Relaxed point defects in Sc3Ir4Ga8 (Fm-3m)

Each is one defect in a periodic cell, named by the atoms that it adds and removes. Nearby atoms may have rearranged, and its site needn't be the most stable one. Unless it was free, the lattice is the bulk crystal's, which may come from another functional.

One Ga vacancy (Ga31Ir16Sc12), relaxed in r2SCAN:
59
Lattice="-6.1786 -6.1786 0 6.1786 -6.1786 0 0 0 12.3571" pbc="T T T"
Ir 3.055 -3.123 0.013
Sc 2.709 -6.193 0.142
Sc -0.015 -3.469 0.142
Sc 0.186 -9.091 0.191
Sc -2.913 -5.992 0.191
Ga -1.412 -1.412 1.532
Ga -1.38 -10.895 1.585
Ga -4.717 -7.559 1.585
Ga -1.917 -8.096 1.819
Ga 1.989 -4.19 1.981
Ga 2.087 -8.318 2.081
Ga -2.14 -4.092 2.081
Sc 0.007 -6.172 2.304
Ir 3.084 -6.154 3.1
Ir 0.024 -3.094 3.1
Ir -0.07 -9.165 3.157
Ir -2.987 -6.249 3.157
Sc -6.13 -6.13 3.819
Ga -4.118 -4.118 4.002
Ga -2.019 -2.019 4.175
Ga -1.929 -10.419 4.298
Ga -4.24 -8.107 4.298
Ga -1.472 -7.65 4.711
Ga 1.438 -7.598 4.655
Ga -1.42 -4.741 4.655
Ga 1.486 -4.692 4.667
Sc 0.097 -9.656 6.089
Sc 3.451 -6.199 6.119
Sc -3.477 -6.081 6.089
Sc -0.02 -2.728 6.119
Ir -3.083 -9.261 6.206
Ir -3.099 -3.099 6.195
Ir 0.014 -6.164 6.396
Ir -6.177 -6.177 6.526
Ga -1.631 -7.81 7.755
Ga 1.635 -7.802 7.753
Ga -1.624 -4.543 7.753
Ga 1.651 -4.528 7.757
Ga -1.723 -10.58 7.987
Ga -4.401 -7.902 7.987
Ga -1.76 -1.76 8.001
Ga -4.387 -4.387 8.051
Ir 0.004 -9.225 9.315
Ir -3.047 -6.175 9.315
Sc 0.005 -6.173 9.277
Ir 3.092 -6.165 9.264
Sc -6.15 -6.15 9.267
Ir 0.014 -3.086 9.264
Ga 1.771 -7.919 10.577
Ga -1.74 -4.408 10.577
Ga 1.743 -4.436 10.582
Ga -1.725 -7.904 10.723
Ga -1.634 -10.712 10.825
Ga -4.534 -7.813 10.825
Ga -4.527 -4.527 10.831
Ga -1.589 -1.589 10.777
Ir -0.046 -6.224 12.015
Ir -0.013 -0.013 12.149
Ir -2.994 -2.994 12.318
